Relaxed structures from a DFT study of these cases:
- a 2-atom Ir cluster on Si(100)-(2×1), with one NH2 and one H on each dimer, and every NH2 on the same side of the row
- a single Ir adatom on Si(100)-(2×1), with one NH2 and one H on each dimer, and every NH2 on the same side of the row
- a 3-atom Ir cluster on Si(100)-(2×1), with one NH2 and one H on each dimer, and every NH2 on the same side of the row

They can include metastable forms and reference structures, such as a clean host or a free molecule. Learned potentials proposed many of the starting structures, and made any amorphous part.

A slab (H28Ir3N4Si56), relaxed in rev-vdW-DF2 with the first 32 atoms held:
91
Lattice="10.8715 0 0 0 10.8715 0 0 0 29.7" pbc="T T F"
H 0.806 0.806 2.006
H 6.239 0.804 2
H 1.912 1.912 2.006
H 7.35 1.914 2
H 3.524 3.524 2.006
H 8.957 3.522 2
H 4.63 4.63 2.006
H 10.068 4.632 2
H 0.804 6.239 2
H 6.242 6.242 2.006
H 7.348 7.348 2.006
H 1.914 7.35 2
H 3.522 8.957 2
H 8.959 8.959 2.006
H 4.632 10.068 2
H 10.066 10.066 2.006
Si 0 0 2.928
Si 5.436 0 2.928
Si 2.718 2.718 2.928
Si 8.154 2.718 2.928
Si 0 5.436 2.928
Si 5.436 5.436 2.928
Si 2.718 8.154 2.928
Si 8.154 8.154 2.928
Si 4.077 1.359 4.287
Si 9.513 1.359 4.287
Si 1.359 4.077 4.287
Si 6.795 4.077 4.287
Si 4.077 6.795 4.287
Si 9.513 6.795 4.287
Si 1.359 9.513 4.287
Si 6.795 9.513 4.287
Si 0.001 2.715 5.623
Si 0.01 8.141 5.627
Si 5.413 8.166 5.648
Si 2.724 0.007 5.662
Si 8.138 0.023 5.666
Si 5.463 2.689 5.677
Si 2.73 5.442 5.687
Si 8.132 5.447 5.658
Si 1.398 1.422 6.988
Si 9.444 3.994 6.981
Si 4.12 4.075 7.005
Si 1.332 6.797 7.032
Si 6.748 6.801 7.004
Si 9.54 9.528 6.951
Si 6.787 1.329 7.135
Si 4.068 9.511 7.054
Si 0.055 0.016 8.269
Si 8.159 8.183 8.276
Si 2.784 2.744 8.384
Si 0.043 5.148 8.376
Si 5.454 5.402 8.409
Si 8.178 2.689 8.524
Si 5.434 10.803 8.543
Si 2.899 8.173 8.602
Ir 0.708 7.329 9.305
Si 9.216 6.452 9.413
Si 1.398 9.655 9.742
Si 9.628 1.257 9.768
Si 4.041 1.376 9.832
Si 6.851 9.35 9.846
Si 1.425 3.976 9.877
Si 6.867 4.168 9.852
Si 4.089 6.615 9.923
Si 10.348 8.547 10.96
Si 8.669 10.346 11.006
Si 2.243 0.483 11.126
Si 0.5 2.156 11.115
Si 5.254 2.949 11.129
Ir 2.157 5.811 11.081
Si 5.978 7.54 11.138
Si 7.807 5.884 11.25
Ir 10.229 6.352 11.611
Si 3.739 4.565 12.042
H 5.899 2.277 12.318
H 0.855 6.115 12.422
H 2.654 0.055 12.51
N 8.392 0.004 12.64
N 10.752 2.454 12.74
N 5.506 8.235 12.667
H 10.18 3.304 12.812
H 9.031 0.733 12.977
H 5.89 9.125 12.974
H 9.778 5.825 13.077
H 8.238 10.174 13.364
H 0.592 2.5 13.473
H 5.277 7.629 13.452
N 4.328 4.817 13.636
H 5.107 4.301 14.041
H 3.857 5.424 14.303
